Relaxed point defects in Bi2WO6 (Pca21)

Each is one defect in a periodic cell, named by the atoms that it adds and removes. Nearby atoms may have rearranged, and its site needn't be the most stable one. Unless it was free, the lattice is the bulk crystal's, which may come from another functional.

Co in place of one Bi atom (Bi31CoO96W16, charge -2, atomic moments summing to 3.8 μB), loosely relaxed in r2SCAN:
144
Lattice="0 0 -10.9997 10.9602 0 -5.4998 0 -16.569 0" pbc="T T T"
W 10.956 -4.146 -16.376
O 10.556 -2.361 -15.973
O 9.477 -16.536 -14.956
O 9.65 -8.289 -15.022
O 9.664 -12.707 -14.864
O 9.652 -4.482 -14.699
Bi 10.862 -1.195 -13.86
Bi 8.106 -15.261 -13.818
Bi 8.34 -9.587 -13.833
W 5.463 -12.43 -13.585
W 10.936 -12.416 -13.606
W 8.241 -4.142 -13.626
O 7.788 -5.927 -13.262
O 5.865 -14.221 -13.219
O 5.021 -10.637 -13.21
O 10.526 -10.614 -13.236
O 8.659 -2.383 -13.171
O 4.22 -16.564 -12.255
O 6.949 -16.563 -12.254
O 4.031 -8.289 -12.271
O 6.772 -8.297 -12.271
O 9.518 -8.289 -12.271
O 9.688 -16.549 -12.233
O 3.941 -12.774 -12.12
O 9.464 -12.746 -12.116
O 6.743 -3.825 -12.1
O 6.818 -12.106 -11.971
O 9.567 -4.532 -11.959
O 4.071 -4.526 -11.937
Bi 5.338 -9.584 -11.068
Bi 10.827 -9.588 -11.072
Bi 2.601 -7.033 -11.06
Bi 8.087 -7.029 -11.063
Bi 2.874 -1.275 -11.077
Bi 5.641 -15.286 -11.044
Bi 8.388 -1.244 -11.033
W 2.685 -12.424 -10.854
W 5.473 -4.15 -10.869
W 10.953 -4.14 -10.877
W 8.208 -12.445 -10.833
O 2.11 -14.205 -10.55
O 7.817 -14.243 -10.476
O 8.659 -10.653 -10.464
O 3.175 -10.643 -10.478
O 0.436 -5.925 -10.494
O 5.927 -5.93 -10.472
O 5.069 -2.372 -10.469
O 10.533 -2.375 -10.502
O 1.249 -16.525 -9.647
O 4.031 -16.545 -9.524
O 6.794 -16.542 -9.487
O 9.535 -16.527 -9.479
O 1.425 -8.305 -9.526
O 4.165 -8.283 -9.524
O 6.92 -8.299 -9.519
O 9.65 -8.288 -9.529
O 4.159 -12.833 -9.371
O 1.501 -3.804 -9.359
O 6.98 -3.794 -9.36
O 9.686 -12.825 -9.329
O 6.827 -12.119 -9.255
O 1.372 -12.073 -9.225
O 4.176 -4.489 -9.184
O 9.652 -4.489 -9.195
Bi 2.506 -15.225 -8.452
Bi 8.148 -15.256 -8.28
Bi 2.862 -9.587 -8.327
Bi 8.359 -9.599 -8.326
Bi 0.113 -7.036 -8.312
Bi 5.611 -7.022 -8.318
Bi 5.36 -1.216 -8.298
Bi 10.879 -1.196 -8.235
W 5.44 -12.441 -8.114
W 2.758 -4.15 -8.122
W 8.242 -4.128 -8.125
W 10.951 -12.468 -8.048
O 5.03 -10.63 -7.799
O 10.528 -10.635 -7.798
O 2.312 -5.93 -7.753
O 0.382 -14.216 -7.743
O 5.888 -14.212 -7.704
O 7.786 -5.917 -7.742
O 3.172 -2.367 -7.709
O 8.656 -2.361 -7.72
O 1.45 -16.542 -6.828
O 6.963 -16.521 -6.756
O 1.288 -8.293 -6.768
O 4.028 -8.295 -6.774
O 6.764 -8.299 -6.766
O 9.511 -8.291 -6.784
O 4.217 -16.562 -6.746
O 9.781 -16.487 -6.715
O 3.965 -12.719 -6.636
O 9.41 -12.666 -6.622
O 1.278 -3.815 -6.598
O 6.74 -3.798 -6.602
O 1.308 -12.11 -6.465
O 6.761 -12.072 -6.476
O 9.557 -4.491 -6.454
O 4.074 -4.503 -6.448
Bi 0.147 -15.263 -5.579
Bi 5.61 -15.262 -5.564
Bi 5.336 -9.583 -5.582
Bi 10.812 -9.59 -5.596
Bi 2.6 -7.026 -5.563
Bi 8.077 -7.025 -5.572
Bi 2.863 -1.239 -5.595
Bi 8.436 -1.171 -5.55
W 5.475 -4.142 -5.374
W 2.71 -12.445 -5.346
W 8.161 -12.394 -5.348
O 2.376 -14.258 -5.016
O 7.766 -14.184 -4.958
O 3.118 -10.639 -4.972
O 8.595 -10.588 -4.994
O 0.454 -5.925 -4.969
O 5.935 -5.922 -4.99
O 5.036 -2.377 -4.951
O 1.291 -16.543 -4.056
O 6.763 -16.534 -4.008
O 1.436 -8.296 -4.02
O 4.173 -8.301 -4.02
O 6.903 -8.305 -4.025
O 4.031 -0.01 -3.988
O 4.213 -12.747 -3.869
O 1.51 -3.781 -3.858
O 6.977 -3.782 -3.854
O 1.377 -12.221 -3.712
O 6.843 -12.062 -3.719
O 4.174 -4.521 -3.692
Bi 2.648 -15.312 -2.814
Bi 2.854 -9.59 -2.819
Bi 0.122 -7.017 -2.826
Bi 5.604 -7.026 -2.815
Bi 5.392 -1.256 -2.803
W 2.765 -4.157 -2.628
O 2.3 -5.933 -2.251
O 3.224 -2.399 -2.196
O 0.364 -14.207 -1.98
O 1.533 -0.111 -1.401
O 1.289 -8.302 -1.271
O 1.273 -3.805 -1.1
O 1.329 -11.977 -0.985
Co 0.423 -15.419 -0.288

Co in place of one Bi atom (Bi31CoO96W16, charge -1, atomic moments summing to 2.9 μB), loosely relaxed in r2SCAN:
144
Lattice="0 0 -10.9997 10.9602 0 -5.4998 0 -16.569 0" pbc="T T T"
W 10.948 -4.143 -16.388
O 10.562 -2.356 -15.975
O 9.648 -8.282 -15.035
O 9.469 -16.559 -14.94
O 9.73 -12.745 -14.907
O 9.68 -4.473 -14.677
Bi 10.861 -1.215 -13.853
Bi 8.112 -15.287 -13.792
Bi 8.338 -9.568 -13.838
W 5.475 -12.431 -13.616
W 10.951 -12.425 -13.64
W 8.242 -4.138 -13.637
O 10.512 -10.645 -13.25
O 7.787 -5.925 -13.277
O 5.876 -14.198 -13.183
O 5.004 -10.661 -13.219
O 8.644 -2.379 -13.171
O 4.03 -8.282 -12.283
O 6.772 -8.289 -12.288
O 9.518 -8.285 -12.284
O 4.214 0.001 -12.252
O 9.678 -16.559 -12.225
O 6.942 -0.002 -12.241
O 3.907 -12.786 -12.13
O 9.434 -12.767 -12.135
O 6.705 -3.824 -12.141
O 6.773 -12.081 -11.894
O 4.037 -4.515 -11.915
O 9.529 -4.519 -11.934
Bi 5.337 -9.559 -11.07
Bi 10.83 -9.565 -11.075
Bi 2.598 -7.012 -11.08
Bi 8.085 -7.011 -11.082
Bi 2.866 -1.286 -11.076
Bi 5.629 -15.308 -11.026
Bi 8.381 -1.261 -11.024
W 2.669 -12.42 -10.879
W 8.203 -12.448 -10.863
W 5.465 -4.145 -10.88
W 10.945 -4.134 -10.888
O 2.101 -14.18 -10.518
O 7.806 -14.223 -10.456
O 3.191 -10.661 -10.471
O 8.686 -10.683 -10.456
O 0.432 -5.923 -10.51
O 5.925 -5.926 -10.489
O 5.075 -2.367 -10.467
O 10.54 -2.368 -10.497
O 1.247 -16.529 -9.64
O 4.028 -16.553 -9.52
O 6.792 -16.548 -9.474
O 9.533 -16.533 -9.471
O 1.42 -8.298 -9.543
O 4.165 -8.274 -9.536
O 6.918 -8.294 -9.536
O 9.652 -8.284 -9.541
O 9.757 -12.866 -9.356
O 4.219 -12.848 -9.393
O 1.531 -3.806 -9.4
O 7.011 -3.795 -9.399
O 6.906 -12.109 -9.163
O 4.205 -4.481 -9.162
O 9.681 -4.479 -9.173
O 1.456 -12.071 -9.134
Bi 2.511 -15.251 -8.43
Bi 8.148 -15.282 -8.254
Bi 2.863 -9.567 -8.331
Bi 8.357 -9.581 -8.33
Bi 0.113 -7.017 -8.327
Bi 5.614 -7.004 -8.335
Bi 5.356 -1.233 -8.294
Bi 10.878 -1.208 -8.232
W 5.456 -12.443 -8.141
W 2.76 -4.146 -8.134
W 8.245 -4.123 -8.136
O 5.017 -10.653 -7.803
O 10.518 -10.667 -7.808
O 2.311 -5.928 -7.77
O 7.786 -5.915 -7.758
O 0.391 -14.205 -7.718
O 5.894 -14.194 -7.674
O 3.162 -2.363 -7.71
O 8.644 -2.356 -7.718
O 1.443 -16.549 -6.82
O 1.29 -8.283 -6.787
O 4.03 -8.284 -6.784
O 6.767 -8.292 -6.783
O 9.511 -8.283 -6.797
O 6.958 -16.528 -6.741
O 9.771 -16.495 -6.701
O 3.932 -12.736 -6.651
O 9.364 -12.698 -6.652
O 4.21 0.001 -6.744
O 1.24 -3.816 -6.641
O 6.703 -3.798 -6.643
O 1.252 -12.099 -6.39
O 6.703 -12.057 -6.394
O 4.038 -4.496 -6.425
O 9.521 -4.485 -6.43
Bi 0.137 -15.286 -5.561
Bi 5.336 -9.556 -5.58
Bi 10.814 -9.559 -5.591
Bi 2.599 -7.004 -5.581
Bi 8.075 -7.004 -5.591
Bi 2.86 -1.251 -5.587
Bi 5.598 -15.283 -5.545
Bi 8.429 -1.187 -5.536
W 2.698 -12.445 -5.377
W 8.151 -12.404 -5.376
W 5.467 -4.137 -5.385
O 2.359 -14.238 -5.003
O 3.131 -10.662 -4.967
O 8.614 -10.62 -4.991
O 0.449 -5.921 -4.988
O 5.932 -5.92 -5.007
O 5.044 -2.371 -4.952
O 7.753 -14.172 -4.937
O 1.292 -16.549 -4.052
O 6.763 -16.542 -3.994
O 1.43 -8.288 -4.04
O 4.169 -8.292 -4.03
O 6.9 -8.299 -4.043
O 4.033 -0.017 -3.985
O 4.274 -12.77 -3.901
O 1.541 -3.785 -3.899
O 7.007 -3.784 -3.894
O 4.205 -4.513 -3.671
O 1.462 -12.212 -3.617
O 6.923 -12.058 -3.626
Bi 2.654 -15.331 -2.793
Bi 2.848 -9.567 -2.825
Bi 0.121 -6.996 -2.843
Bi 5.605 -7.008 -2.832
Bi 5.387 -1.27 -2.797
W 0.008 -12.476 -2.576
W 2.767 -4.153 -2.641
O 2.302 -5.932 -2.267
O 3.213 -2.394 -2.2
O 0.387 -14.19 -1.951
O 1.537 -0.114 -1.412
O 1.289 -8.292 -1.29
O 1.236 -3.808 -1.142
O 1.277 -11.947 -0.912
Co 0.405 -15.445 -0.282

Co in place of one Bi atom (Bi31CoO96W16, charge +1, atomic moments summing to 4.7 μB), loosely relaxed in r2SCAN:
144
Lattice="0 0 -10.9997 10.9602 0 -5.4998 0 -16.569 0" pbc="T T T"
W 10.946 -4.212 -16.277
O 10.572 -2.418 -16.069
O 9.533 -0.003 -14.999
O 9.77 -12.772 -14.92
O 9.881 -8.236 -14.893
O 9.597 -4.376 -14.672
Bi 8.092 -15.293 -13.783
Bi 8.358 -9.504 -13.806
Bi 10.828 -1.255 -13.753
W 5.515 -12.415 -13.645
W 8.188 -4.095 -13.608
O 10.497 -10.673 -13.257
O 5.032 -10.648 -13.267
O 5.925 -14.187 -13.195
O 7.743 -5.868 -13.23
O 8.599 -2.303 -13.187
O 4.035 -8.289 -12.314
O 6.74 -8.255 -12.32
O 9.657 -16.563 -12.235
O 3.951 -12.773 -12.157
O 9.366 -8.327 -12.219
O 4.17 -0.003 -12.237
O 6.906 -0.008 -12.245
O 9.436 -12.783 -12.146
O 6.721 -3.757 -12.075
O 6.786 -12.048 -11.907
O 4.071 -4.515 -11.941
O 9.509 -4.425 -11.929
Bi 10.765 -9.522 -11.156
Bi 2.657 -7.034 -11.23
Bi 5.379 -9.556 -11.116
Bi 8.073 -6.973 -11.104
Bi 0.11 -15.306 -11.014
Bi 5.6 -15.301 -11.026
Bi 2.847 -1.267 -11.017
Bi 8.333 -1.28 -11.038
W 2.733 -12.449 -10.882
W 8.215 -12.433 -10.881
W 5.452 -4.125 -10.858
W 10.925 -4.123 -10.879
O 2.329 -14.215 -10.459
O 3.25 -10.691 -10.459
O 8.723 -10.662 -10.482
O 5.908 -5.899 -10.469
O 7.809 -14.201 -10.448
O 5.043 -2.347 -10.441
O 10.546 -2.349 -10.432
O 0.402 -5.992 -10.09
O 1.545 -8.425 -9.728
O 4.192 -8.289 -9.569
O 6.918 -8.274 -9.556
O 9.533 -16.566 -9.481
O 4.038 -16.547 -9.485
O 9.665 -8.284 -9.525
O 1.295 -0.005 -9.482
O 6.781 -0.003 -9.488
O 4.301 -12.821 -9.403
O 9.778 -12.78 -9.392
O 7.004 -3.773 -9.342
O 1.497 -3.708 -9.345
O 6.951 -12.078 -9.15
O 4.166 -4.451 -9.176
O 9.657 -4.503 -9.169
O 1.484 -12.094 -9.139
Co 0.431 -7.383 -8.75
Bi 2.975 -9.652 -8.387
Bi 5.589 -6.996 -8.358
Bi 2.605 -15.293 -8.27
Bi 8.104 -15.311 -8.275
Bi 8.326 -9.533 -8.338
Bi 5.339 -1.266 -8.275
Bi 10.857 -1.27 -8.271
W 5.511 -12.451 -8.135
W 0.02 -12.438 -8.14
W 2.74 -4.12 -8.127
W 8.244 -4.148 -8.11
O 4.996 -10.649 -7.805
O 2.242 -5.892 -7.84
O 0.402 -14.221 -7.707
O 5.916 -14.21 -7.689
O 10.527 -10.638 -7.732
O 7.758 -5.924 -7.731
O 3.169 -2.342 -7.664
O 8.7 -2.407 -7.634
O 1.065 -8.082 -7.099
O 3.961 -8.303 -6.818
O 9.487 -8.264 -6.766
O 6.743 -8.245 -6.8
O 9.653 -16.566 -6.739
O 4.161 -16.545 -6.737
O 3.957 -12.775 -6.654
O 9.426 -12.766 -6.655
O 1.413 -0.021 -6.747
O 6.918 -0.016 -6.732
O 1.259 -3.793 -6.58
O 6.729 -3.789 -6.603
O 1.287 -12.099 -6.411
O 6.761 -12.051 -6.416
O 9.584 -4.629 -6.392
O 4.043 -4.514 -6.438
Bi 2.481 -6.938 -5.777
Bi 10.806 -9.592 -5.69
Bi 5.336 -9.517 -5.589
Bi 8.061 -6.943 -5.618
Bi 0.118 -15.298 -5.523
Bi 5.604 -15.303 -5.521
Bi 2.867 -1.28 -5.539
Bi 8.347 -1.283 -5.531
W 2.725 -12.438 -5.39
W 8.203 -12.41 -5.389
W 5.454 -4.119 -5.383
O 7.802 -14.188 -4.954
O 3.191 -10.652 -5.031
O 8.709 -10.631 -5.041
O 0.402 -5.919 -5.022
O 5.946 -5.894 -5.004
O 5.048 -2.334 -4.995
O 2.332 -14.209 -4.947
O 1.435 -8.279 -4.187
O 4.223 -8.266 -4.068
O 1.306 -16.563 -3.982
O 4.05 -16.557 -3.984
O 6.988 -8.244 -4.049
O 6.783 -0.008 -3.981
O 4.3 -12.77 -3.914
O 1.463 -3.84 -3.817
O 6.922 -3.752 -3.84
O 6.964 -12.054 -3.659
O 4.168 -4.436 -3.692
O 1.477 -12.077 -3.645
Bi 2.862 -9.543 -2.949
Bi 0.144 -7.002 -2.927
Bi 5.609 -6.982 -2.868
Bi 2.627 -15.298 -2.774
Bi 5.359 -1.264 -2.78
W 0.033 -12.434 -2.626
W 2.749 -4.167 -2.617
O 2.405 -6.007 -2.326
O 0.437 -14.19 -2.182
O 3.085 -2.394 -2.15
O 1.276 -8.297 -1.384
O 1.432 -16.565 -1.232
O 1.292 -4.079 -1.011
O 1.29 -12.048 -0.887

Co in place of one Bi atom (Bi31CoO96W16, charge +3, atomic moments summing to 1 μB), loosely relaxed in r2SCAN:
144
Lattice="0 0 -10.9997 10.9602 0 -5.4998 0 -16.569 0" pbc="T T T"
W 10.945 -4.261 -16.261
O 10.558 -2.453 -16.023
O 9.78 -12.813 -14.952
O 9.527 -0.004 -15.004
O 9.533 -4.42 -14.687
Bi 8.087 -15.331 -13.771
Bi 7.972 -9.905 -13.79
Bi 10.825 -1.274 -13.782
O 10.009 -7.323 -13.749
W 5.465 -12.449 -13.646
W 8.164 -4.092 -13.601
O 10.407 -10.682 -13.31
O 5.184 -10.602 -13.325
O 5.848 -14.204 -13.208
O 7.647 -5.838 -13.166
O 8.609 -2.309 -13.197
O 9.483 -8.224 -12.762
O 9.643 -16.555 -12.26
O 4.079 -8.276 -12.315
O 6.813 -8.334 -12.263
O 9.406 -12.808 -12.179
O 3.916 -12.653 -12.214
O 4.165 -0.017 -12.248
O 6.9 -0.021 -12.248
O 6.722 -3.698 -12.031
O 6.76 -12.093 -11.908
O 4.1 -4.574 -11.947
O 9.533 -4.455 -11.944
Bi 10.851 -9.53 -11.252
Bi 2.638 -7.032 -11.197
Bi 5.34 -9.556 -11.062
Bi 7.965 -6.904 -11.105
Bi 0.103 -15.322 -11.015
Bi 5.582 -15.333 -11.006
Bi 2.832 -1.274 -11.027
Bi 8.349 -1.286 -11.046
W 2.708 -12.403 -10.895
W 8.205 -12.443 -10.899
W 10.936 -4.152 -10.874
W 5.448 -4.123 -10.846
O 8.706 -10.627 -10.596
O 2.354 -14.174 -10.495
O 3.14 -10.617 -10.487
O 6 -5.916 -10.488
O 10.555 -2.373 -10.458
O 7.811 -14.198 -10.432
O 4.988 -2.387 -10.406
O 0.423 -5.982 -10.07
O 9.664 -8.282 -9.708
O 4.131 -8.275 -9.572
O 6.875 -8.267 -9.554
O 4.047 -16.556 -9.495
O 4.333 -12.735 -9.474
O 1.402 -8.28 -9.525
O 1.292 -0.001 -9.499
O 6.782 -0.008 -9.492
O 9.533 -0.009 -9.485
O 9.78 -12.724 -9.423
O 6.973 -3.785 -9.295
O 1.488 -3.739 -9.296
O 4.133 -4.545 -9.179
O 9.63 -4.524 -9.188
O 1.474 -12.085 -9.148
O 6.99 -12.037 -9.149
Bi 8.354 -9.549 -8.475
Bi 2.883 -9.622 -8.364
Co 0.759 -7.042 -8.439
Bi 2.609 -15.303 -8.272
Bi 8.115 -15.318 -8.282
Bi 5.554 -7.012 -8.324
Bi 10.857 -1.275 -8.284
Bi 5.362 -1.246 -8.258
W 0.002 -12.437 -8.16
W 5.519 -12.413 -8.169
W 8.247 -4.165 -8.092
W 2.751 -4.113 -8.1
O 2.166 -5.997 -7.861
O 5.026 -10.624 -7.806
O 10.583 -10.584 -7.798
O 0.421 -14.204 -7.693
O 5.902 -14.172 -7.709
O 7.757 -5.959 -7.719
O 3.187 -2.378 -7.708
O 8.71 -2.433 -7.624
O 1.206 -8.118 -6.956
O 3.989 -8.301 -6.827
O 6.736 -8.267 -6.808
O 9.513 -8.303 -6.776
O 1.417 -0.012 -6.761
O 4.155 -16.55 -6.744
O 3.902 -12.742 -6.729
O 9.431 -12.643 -6.664
O 6.916 -0.017 -6.749
O 9.659 -0.015 -6.739
O 1.306 -3.852 -6.557
O 6.735 -3.828 -6.567
O 4.045 -4.597 -6.462
O 1.228 -12.029 -6.407
O 6.757 -12.023 -6.404
O 9.595 -4.678 -6.402
Bi 10.878 -9.684 -5.826
Bi 5.335 -9.585 -5.653
Bi 8.06 -6.961 -5.688
Bi 0.116 -15.291 -5.552
Bi 2.609 -6.983 -5.641
Bi 5.608 -15.3 -5.544
Bi 8.356 -1.298 -5.533
Bi 2.841 -1.243 -5.503
W 2.699 -12.423 -5.438
W 8.194 -12.408 -5.385
W 5.44 -4.158 -5.368
O 3.177 -10.644 -5.06
O 2.327 -14.19 -4.994
O 7.804 -14.179 -5.021
O 0.438 -5.937 -4.984
O 5.963 -5.946 -4.989
O 5.002 -2.388 -5.007
O 8.651 -10.606 -4.888
O 1.462 -8.352 -4.175
O 4.216 -8.271 -4.105
O 4.301 -12.745 -3.963
O 7.049 -8.362 -3.999
O 1.318 -0.004 -4.004
O 4.035 -0.002 -3.993
O 6.772 -0.011 -3.997
O 1.442 -3.831 -3.789
O 6.868 -3.757 -3.809
O 1.496 -12.094 -3.65
O 4.134 -4.503 -3.701
O 6.986 -12.11 -3.619
Bi 0.16 -7.026 -2.968
Bi 2.928 -9.577 -2.927
Bi 5.639 -7.033 -2.88
Bi 2.627 -15.314 -2.776
Bi 5.36 -1.27 -2.788
W 0.043 -12.438 -2.652
W 2.732 -4.194 -2.604
O 2.338 -6.035 -2.333
O 0.402 -14.182 -2.204
O 3.11 -2.43 -2.138
O 1.347 -8.378 -1.363
O 1.432 -16.562 -1.256
O 1.31 -4.079 -0.977
O 1.243 -12.022 -0.892

Co in place of one Bi atom (Bi31CoO96W16, charge -4, atomic moments summing to 2 μB), loosely relaxed in r2SCAN:
144
Lattice="0 0 -10.9997 10.9602 0 -5.4998 0 -16.569 0" pbc="T T T"
W 10.95 -4.183 -16.258
O 10.553 -2.331 -16.039
O 9.784 -8.197 -14.988
O 9.506 -0.012 -15.013
O 9.699 -12.765 -14.859
O 9.488 -4.352 -14.803
Bi 8.081 -15.302 -13.81
Bi 8.449 -9.461 -13.818
Bi 10.814 -1.312 -13.836
W 5.497 -12.426 -13.595
W 8.174 -4.108 -13.559
O 10.553 -10.623 -13.268
O 5.924 -14.222 -13.214
O 5.039 -10.641 -13.232
O 7.775 -5.919 -13.235
O 8.579 -2.283 -13.227
O 4.027 -8.304 -12.251
O 6.765 -8.257 -12.271
O 6.912 -0.02 -12.251
O 9.483 -8.241 -12.233
O 4.187 -0.016 -12.249
O 9.665 -0.009 -12.249
O 4.016 -12.793 -12.102
O 9.492 -12.751 -12.119
O 4.146 -4.453 -12.062
O 6.849 -12.076 -11.991
O 9.594 -4.407 -12.048
O 6.766 -3.797 -12.049
Bi 0.13 -15.296 -11.059
Bi 5.386 -9.554 -11.071
Bi 10.861 -9.478 -11.142
Bi 2.655 -7.038 -11.088
Bi 8.1 -6.966 -11.09
Bi 2.87 -1.311 -11.058
Bi 8.349 -1.31 -11.074
Bi 5.616 -15.302 -11.046
W 2.743 -12.443 -10.853
W 8.23 -12.432 -10.847
W 5.459 -4.147 -10.798
W 10.934 -4.126 -10.816
O 2.315 -14.235 -10.478
O 7.805 -14.237 -10.492
O 3.236 -10.673 -10.472
O 8.673 -10.658 -10.454
O 5.868 -5.955 -10.49
O 5.043 -2.332 -10.452
O 10.542 -2.305 -10.473
O 0.364 -5.951 -10.235
O 1.541 -8.4 -9.672
O 4.227 -8.279 -9.519
O 6.961 -8.281 -9.52
O 9.698 -8.269 -9.507
O 1.284 -0.014 -9.493
O 4.03 -0.002 -9.497
O 6.767 -0.006 -9.492
O 9.517 -0.001 -9.499
O 9.707 -12.818 -9.362
O 4.216 -12.809 -9.336
O 1.386 -12.099 -9.257
O 6.86 -12.127 -9.251
O 4.006 -4.477 -9.317
O 9.53 -4.444 -9.307
O 6.883 -3.835 -9.293
O 1.397 -3.726 -9.309
Co 0.463 -7.116 -8.555
Bi 2.896 -9.573 -8.351
Bi 2.605 -15.313 -8.292
Bi 8.094 -15.302 -8.299
Bi 8.404 -9.544 -8.307
Bi 5.662 -7.002 -8.309
Bi 5.341 -1.3 -8.304
Bi 10.823 -1.309 -8.31
W 0.013 -12.431 -8.1
W 5.493 -12.438 -8.093
W 2.696 -4.134 -8.067
W 8.211 -4.162 -8.045
O 5.065 -10.638 -7.765
O 10.534 -10.644 -7.805
O 7.828 -5.979 -7.754
O 2.091 -5.936 -7.825
O 0.419 -14.225 -7.722
O 5.915 -14.234 -7.695
O 3.151 -2.337 -7.727
O 8.645 -2.346 -7.706
O 1.244 -8.225 -6.922
O 4.176 -16.567 -6.753
O 4.031 -8.266 -6.787
O 9.538 -8.247 -6.755
O 1.439 -0.018 -6.751
O 9.66 -0.005 -6.758
O 6.8 -8.263 -6.745
O 6.932 -0.01 -6.744
O 4.018 -12.759 -6.6
O 9.493 -12.758 -6.614
O 4.091 -4.533 -6.573
O 6.762 -3.859 -6.584
O 1.291 -3.793 -6.555
O 1.371 -12.095 -6.503
O 6.849 -12.087 -6.495
O 9.618 -4.518 -6.521
Bi 2.502 -6.938 -5.724
Bi 5.621 -15.296 -5.554
Bi 5.359 -9.516 -5.573
Bi 2.872 -1.298 -5.556
Bi 8.368 -1.323 -5.569
Bi 0.116 -15.318 -5.547
Bi 10.884 -9.481 -5.498
Bi 8.162 -6.981 -5.534
W 2.74 -12.437 -5.345
W 8.229 -12.412 -5.345
W 5.439 -4.153 -5.326
O 2.336 -14.234 -4.979
O 7.804 -14.22 -4.964
O 3.178 -10.634 -4.994
O 8.659 -10.628 -4.993
O 0.39 -5.944 -5.017
O 5.879 -5.947 -4.975
O 5.059 -2.324 -5.048
O 1.463 -8.262 -4.094
O 4.232 -8.283 -4.011
O 6.975 -8.242 -4.017
O 1.286 -0.008 -3.995
O 4.022 -0.013 -3.999
O 6.757 -0.008 -3.987
O 4.215 -12.769 -3.844
O 1.388 -12.116 -3.758
O 6.857 -12.093 -3.751
O 4.032 -4.409 -3.834
O 1.381 -3.83 -3.793
O 6.843 -3.804 -3.806
Bi 2.882 -9.545 -2.873
Bi 0.162 -6.98 -2.855
Bi 2.598 -15.301 -2.796
Bi 5.626 -6.969 -2.839
Bi 5.337 -1.298 -2.813
W 0.008 -12.426 -2.604
W 2.72 -4.159 -2.557
O 2.39 -5.992 -2.294
O 0.442 -14.23 -2.195
O 3.1 -2.334 -2.204
O 1.287 -8.261 -1.319
O 1.448 -0.01 -1.244
O 1.381 -12.069 -1.003
O 1.301 -3.961 -1.04
